Relaxed structures from a DFT study of MeSO3H adsorbed on amorphous SiO2 with 4.1 Si-CH3 per nm²

They can include metastable forms and reference structures, such as a clean host or a free molecule. Learned potentials proposed many of the starting structures, and made any amorphous part.

A slab (C7H28O57SSi29), relaxed in r2SCAN+rVV10 with the first 34 atoms held:
122
Lattice="12.0481 0 0 -0.1842 12.0409 0 0 0 32" pbc="T T F"
H 6.495 8.504 5
H 1.397 2.37 5.221
H 5.891 4.253 5.189
H 11.44 11.547 5.236
O 0.269 11.591 5.618
O 0.771 2.226 5.933
O 8.161 3.645 6.092
H 10.633 4.226 6.212
Si 6.606 3.958 6.436
Si 6.571 8.685 6.449
Si 0.771 0.764 6.654
O 7.192 10.182 6.744
H 2.94 4.14 6.884
Si 9.444 3.98 7.027
O 5.941 2.668 7.147
O 7.549 7.546 7.092
O 5.076 8.57 7.086
O 2.237 0.405 7.21
O 6.488 5.182 7.481
O 9.145 0.083 7.704
O 11.695 0.874 7.784
O 9.067 5.368 7.81
O 3.884 10.753 7.875
O 9.703 2.679 7.951
Si 7.654 6.183 7.968
Si 7.948 10.878 8
Si 3.326 0.06 8.346
Si 10.2 1.178 8.301
Si 4.285 9.267 8.312
O 8.806 9.659 8.647
O 2.967 8.441 8.835
O 6.863 11.426 9.101
O 5.329 9.28 9.562
O 2.308 11.819 9.685
Si 2.982 4.299 8.335
O 2.953 5.889 8.513
O 4.471 1.165 8.658
Si 5.352 2.521 8.668
O 4.356 3.745 8.989
O 1.76 3.589 9.133
O 7.324 6.448 9.527
Si 2.826 7.042 9.608
O 6.493 2.63 9.839
O 10.325 1.076 9.898
Si 9.221 9.475 10.206
O 1.393 6.875 10.351
O 10.705 10.022 10.442
O 11.692 3.264 10.563
O 4.128 7.036 10.595
Si 1.259 3.335 10.657
O 9.034 7.963 10.717
Si 7.112 11.458 10.71
O 9.016 3.144 10.81
Si 10.433 2.323 10.929
Si 4.98 8.399 10.918
O 7.938 0.842 11.048
Si 7.579 2.405 11.027
Si 7.696 7.077 10.967
Si 2.016 0.328 11.124
O 8.201 10.35 11.094
O 1.975 1.965 11.198
O 0.321 11.875 11.32
O 6.419 7.955 11.512
O 1.636 4.624 11.596
Si 11.484 10.6 11.732
Si 1.148 6.172 11.803
O 5.896 11.261 11.759
O 4.004 9.259 11.874
O 8.025 5.974 12.08
H 3.87 3.831 12.17
O 0.409 9.379 12.15
O 2.769 11.641 12.226
O 10.726 1.758 12.397
O 11.715 6.209 12.464
O 7.096 2.699 12.561
O 1.957 7.19 12.807
Si 3.381 10.318 12.938
O 10.454 11.166 12.867
C 4.229 4.174 13.136
H 10.434 4.351 13.135
H 5.3 4.011 13.22
H 8.964 3.465 13.266
H 3.986 5.227 13.278
Si 1.182 8.557 13.316
Si 6 11.21 13.416
Si 10.367 0.627 13.501
Si 8.578 5.848 13.624
C 9.521 4.263 13.725
H 8.299 10.31 13.7
O 8.786 0.889 13.83
H 7.05 9.076 13.751
Si 7.435 1.795 13.922
O 9.706 7.008 13.948
O 2.294 9.569 13.879
O 4.551 10.732 13.948
O 6.225 0.703 13.97
O 3.659 1.764 14.011
Si 11.299 6.694 14.014
C 7.298 10.092 14.061
H 4.582 1.459 14.168
O 1.997 3.443 14.307
S 3.412 3.27 14.415
O 0.04 8.096 14.352
H 6.703 7.063 14.617
H 0.413 0.794 14.736
H 9.801 3.978 14.736
H 6.394 5.332 14.694
C 7.169 6.091 14.794
C 11.401 0.839 14.998
H 11.956 4.491 15
H 7.294 10.126 15.153
C 11.848 5.52 15.329
H 11.225 1.808 15.468
C 7.294 2.704 15.508
H 6.289 3.109 15.64
H 11.2 0.057 15.732
H 8.012 3.498 15.672
O 4.075 3.56 15.655
H 0.778 5.843 15.691
H 7.516 6.078 15.83
H 11.16 5.552 16.178
H 7.436 1.953 16.292

A slab (C7H28O57SSi29), relaxed in r2SCAN+rVV10 with the first 34 atoms held:
122
Lattice="12.0481 0 0 -0.1842 12.0409 0 0 0 32" pbc="T T F"
H 6.495 8.504 5
H 1.397 2.37 5.221
H 5.891 4.253 5.189
H 11.44 11.547 5.236
O 0.269 11.591 5.618
O 0.771 2.226 5.933
O 8.161 3.645 6.092
H 10.633 4.226 6.212
Si 6.606 3.958 6.436
Si 6.571 8.685 6.449
Si 0.771 0.764 6.654
O 7.192 10.182 6.744
H 2.94 4.14 6.884
Si 9.444 3.98 7.027
O 5.941 2.668 7.147
O 7.549 7.546 7.092
O 5.076 8.57 7.086
O 2.237 0.405 7.21
O 6.488 5.182 7.481
O 9.145 0.083 7.704
O 11.695 0.874 7.784
O 9.067 5.368 7.81
O 3.884 10.753 7.875
O 9.703 2.679 7.951
Si 7.654 6.183 7.968
Si 7.948 10.878 8
Si 3.326 0.06 8.346
Si 10.2 1.178 8.301
Si 4.285 9.267 8.312
O 8.806 9.659 8.647
O 2.967 8.441 8.835
O 6.863 11.426 9.101
O 5.329 9.28 9.562
O 2.308 11.819 9.685
Si 2.99 4.307 8.333
O 3.002 5.902 8.472
O 4.475 1.161 8.658
Si 5.353 2.519 8.665
O 4.353 3.737 8.989
O 1.76 3.651 9.167
O 7.338 6.454 9.527
Si 2.856 7.029 9.589
O 6.509 2.64 9.816
O 10.332 1.082 9.901
Si 9.232 9.491 10.203
O 1.425 6.813 10.325
O 10.711 10.056 10.435
O 11.711 3.252 10.607
O 4.154 7.026 10.579
Si 1.281 3.333 10.685
O 9.057 7.978 10.714
Si 7.11 11.459 10.71
O 9.022 3.138 10.835
Si 4.998 8.388 10.917
O 7.923 0.849 11.044
Si 10.441 2.314 10.951
Si 7.572 2.413 11.021
Si 7.724 7.085 10.961
Si 2.038 0.321 11.136
O 8.206 10.358 11.093
O 2.005 1.959 11.186
O 0.348 11.868 11.369
O 6.442 7.952 11.51
O 1.654 4.596 11.68
Si 11.474 10.61 11.748
Si 1.163 6.161 11.792
O 5.897 11.249 11.76
O 4.02 9.227 11.887
O 8.083 5.98 12.061
O 0.36 9.359 12.173
O 2.829 11.625 12.196
O 10.722 1.741 12.423
O 11.712 6.215 12.419
O 7.034 2.715 12.536
O 1.954 7.192 12.791
Si 3.39 10.299 12.934
O 10.424 11.167 12.867
H 10.414 4.307 13.109
H 8.962 3.405 13.295
Si 1.169 8.547 13.318
H 4.392 3.184 13.445
Si 5.989 11.205 13.415
Si 10.301 0.616 13.515
Si 8.591 5.813 13.613
H 2.917 4.156 13.654
C 9.516 4.221 13.721
H 8.295 10.306 13.684
O 8.708 0.897 13.777
H 7.038 9.084 13.793
Si 7.359 1.805 13.889
O 2.28 9.569 13.863
O 6.159 0.702 13.962
Si 11.336 6.64 13.994
O 9.738 6.931 14.007
O 4.554 10.696 13.961
C 7.3 10.106 14.071
O 2.258 1.463 14.19
C 3.71 3.621 14.174
H 6.323 5.363 14.401
O 0.057 8.043 14.37
H 6.736 7.063 14.6
H 9.823 3.964 14.733
C 7.119 6.045 14.703
H 0.007 4.379 14.8
H 4.229 4.283 14.864
H 0.227 0.618 14.956
C 11.206 0.775 15.095
H 4.678 1.085 15.054
S 2.937 2.334 15.106
C -0.047 5.395 15.189
H 7.316 10.169 15.161
H 11.072 1.764 15.539
C 7.242 2.72 15.479
H 0.966 5.695 15.467
H 6.278 3.219 15.576
O 4.169 1.57 15.741
H 8.026 3.445 15.662
H 10.839 0.033 15.808
H 7.342 5.877 15.758
H 11.42 5.369 16.114
O 2.231 2.907 16.206
H 7.284 1.966 16.27

A slab (C7H28O57SSi29), relaxed in r2SCAN+rVV10 with the first 34 atoms held:
122
Lattice="12.0481 0 0 -0.1842 12.0409 0 0 0 32" pbc="T T F"
H 6.495 8.504 5
H 1.397 2.37 5.221
H 5.891 4.253 5.189
H 11.44 11.547 5.236
O 0.269 11.591 5.618
O 0.771 2.226 5.933
O 8.161 3.645 6.092
H 10.633 4.226 6.212
Si 6.606 3.958 6.436
Si 6.571 8.685 6.449
Si 0.771 0.764 6.654
O 7.192 10.182 6.744
H 2.94 4.14 6.884
Si 9.444 3.98 7.027
O 5.941 2.668 7.147
O 7.549 7.546 7.092
O 5.076 8.57 7.086
O 2.237 0.405 7.21
O 6.488 5.182 7.481
O 9.145 0.083 7.704
O 11.695 0.874 7.784
O 9.067 5.368 7.81
O 3.884 10.753 7.875
O 9.703 2.679 7.951
Si 7.654 6.183 7.968
Si 7.948 10.878 8
Si 3.326 0.06 8.346
Si 10.2 1.178 8.301
Si 4.285 9.267 8.312
O 8.806 9.659 8.647
O 2.967 8.441 8.835
O 6.863 11.426 9.101
O 5.329 9.28 9.562
O 2.308 11.819 9.685
Si 2.993 4.3 8.337
O 2.962 5.891 8.497
O 4.465 1.167 8.664
Si 5.358 2.52 8.667
O 4.366 3.746 8.986
O 1.781 3.594 9.163
O 7.331 6.457 9.525
Si 2.838 7.035 9.603
O 6.517 2.624 9.811
O 10.337 1.084 9.901
Si 9.223 9.486 10.204
O 1.412 6.837 10.355
O 10.701 10.055 10.437
O 11.726 3.244 10.6
O 4.143 7.03 10.582
Si 1.288 3.346 10.688
O 9.046 7.974 10.715
Si 7.107 11.459 10.71
O 9.026 3.141 10.82
Si 10.441 2.321 10.946
Si 4.986 8.393 10.914
Si 7.577 2.41 11.024
Si 7.709 7.083 10.964
Si 2.025 0.313 11.128
O 7.93 0.842 11.056
O 8.2 10.354 11.093
O 2.034 1.966 11.236
O 0.33 11.887 11.348
O 6.427 7.957 11.511
O 1.687 4.61 11.65
Si 11.455 10.626 11.745
O 5.885 11.234 11.744
Si 1.18 6.164 11.824
O 3.976 9.255 11.843
O 8.068 5.98 12.063
O 0.362 9.395 12.176
O 2.794 11.674 12.253
O 10.726 1.762 12.419
O 7.053 2.724 12.529
O 11.741 6.183 12.478
H 3.248 2.458 12.568
O 1.959 7.225 12.802
Si 3.389 10.304 12.928
O 10.41 11.197 12.86
H 10.417 4.312 13.21
O 3.822 2.759 13.303
H 8.932 3.448 13.301
Si 1.162 8.569 13.32
Si 6.002 11.195 13.405
Si 10.304 0.65 13.52
Si 8.568 5.843 13.622
H 7.1 9.072 13.706
H 8.316 10.336 13.706
O 8.74 0.971 13.847
C 9.482 4.245 13.768
O 6.204 0.673 13.939
Si 7.337 1.823 13.893
O 2.269 9.6 13.867
O 4.566 10.67 13.943
Si 11.316 6.667 14.025
O 9.722 6.973 13.976
C 7.314 10.087 14.042
O 1.559 2.872 14.242
H 6.286 5.434 14.448
O 0.042 8.08 14.367
S 2.946 2.878 14.618
H 6.732 7.129 14.591
C 7.102 6.109 14.712
H 9.722 3.972 14.793
H 2.934 0.539 14.872
H 0.296 0.577 14.857
H 11.907 4.449 15.017
C 11.29 0.769 15.062
H 7.29 10.096 15.135
C 11.907 5.492 15.319
C 7.097 2.77 15.45
H 6.107 3.233 15.446
O 3.492 3.965 15.369
C 3.307 1.372 15.462
H 11.217 1.76 15.51
H 4.383 1.288 15.587
H 0.89 5.753 15.57
H 7.829 3.543 15.659
H 10.94 0.029 15.785
H 7.338 5.968 15.768
H 11.312 5.6 16.23
H 7.122 2.047 16.27
H 2.799 1.423 16.424

A slab (C7H28O57SSi29), relaxed in r2SCAN+rVV10 with the first 34 atoms held:
122
Lattice="12.0481 0 0 -0.1842 12.0409 0 0 0 32" pbc="T T F"
H 6.495 8.504 5
H 1.397 2.37 5.221
H 5.891 4.253 5.189
H 11.44 11.547 5.236
O 0.269 11.591 5.618
O 0.771 2.226 5.933
O 8.161 3.645 6.092
H 10.633 4.226 6.212
Si 6.606 3.958 6.436
Si 6.571 8.685 6.449
Si 0.771 0.764 6.654
O 7.192 10.182 6.744
H 2.94 4.14 6.884
Si 9.444 3.98 7.027
O 5.941 2.668 7.147
O 7.549 7.546 7.092
O 5.076 8.57 7.086
O 2.237 0.405 7.21
O 6.488 5.182 7.481
O 9.145 0.083 7.704
O 11.695 0.874 7.784
O 9.067 5.368 7.81
O 3.884 10.753 7.875
O 9.703 2.679 7.951
Si 7.654 6.183 7.968
Si 7.948 10.878 8
Si 3.326 0.06 8.346
Si 10.2 1.178 8.301
Si 4.285 9.267 8.312
O 8.806 9.659 8.647
O 2.967 8.441 8.835
O 6.863 11.426 9.101
O 5.329 9.28 9.562
O 2.308 11.819 9.685
Si 2.986 4.306 8.337
O 2.98 5.9 8.486
O 4.472 1.163 8.658
Si 5.351 2.521 8.664
O 4.358 3.744 8.982
O 1.765 3.636 9.172
O 7.331 6.46 9.526
Si 2.846 7.033 9.599
O 6.513 2.632 9.808
O 10.336 1.086 9.901
Si 9.229 9.488 10.202
O 1.421 6.838 10.352
O 10.709 10.052 10.434
O 11.717 3.259 10.613
O 4.147 7.032 10.584
Si 1.29 3.342 10.699
O 9.047 7.978 10.718
Si 7.115 11.462 10.706
O 9.023 3.148 10.813
Si 10.441 2.327 10.941
Si 4.986 8.395 10.916
O 7.929 0.848 11.049
Si 7.577 2.416 11.011
Si 7.71 7.089 10.961
Si 2.032 0.328 11.131
O 8.209 10.36 11.093
O 1.999 1.957 11.192
O 0.342 11.87 11.364
O 6.43 7.962 11.515
O 1.661 4.609 11.674
Si 11.466 10.615 11.744
O 5.897 11.24 11.75
Si 1.173 6.161 11.814
O 3.988 9.252 11.86
O 8.072 5.983 12.059
O 0.352 9.37 12.182
O 2.806 11.665 12.241
O 10.695 1.755 12.417
O 11.72 6.213 12.448
O 7.062 2.72 12.528
O 1.951 7.204 12.815
Si 3.381 10.309 12.931
O 10.412 11.178 12.861
H 10.416 4.318 13.158
H 8.954 3.425 13.3
Si 1.163 8.558 13.324
Si 5.998 11.19 13.4
Si 10.291 0.629 13.506
Si 8.57 5.828 13.613
C 9.5 4.238 13.745
H 8.312 10.317 13.678
O 8.707 0.912 13.823
O 4.169 3.338 13.76
H 7.069 9.082 13.777
O 6.157 0.691 13.944
Si 7.343 1.813 13.877
O 2.272 9.585 13.869
O 4.568 10.67 13.947
Si 11.313 6.664 14.002
O 9.716 6.956 13.998
C 7.318 10.106 14.06
O 1.823 2.637 14.222
H 6.275 5.421 14.368
O 0.044 8.064 14.379
H 4.565 1.09 14.587
S 3.195 2.729 14.62
H 6.744 7.101 14.615
C 7.092 6.069 14.695
H 9.778 3.976 14.764
H 0.066 4.448 14.841
H 0.277 0.673 14.855
O 3.68 1.275 14.993
C 11.259 0.79 15.055
H 7.329 10.167 15.151
C 11.931 5.44 15.252
C 7.154 2.749 15.45
H 6.249 3.353 15.39
H 11.116 1.773 15.509
H 0.827 5.825 15.643
H 7.982 3.399 15.711
H 7.304 5.87 15.747
H 10.954 0.027 15.774
H 2.916 4.555 16.038
H 11.245 5.347 16.097
H 7.027 2.015 16.25
C 3.239 3.528 16.197
H 4.255 3.502 16.585
H 2.553 3.011 16.865
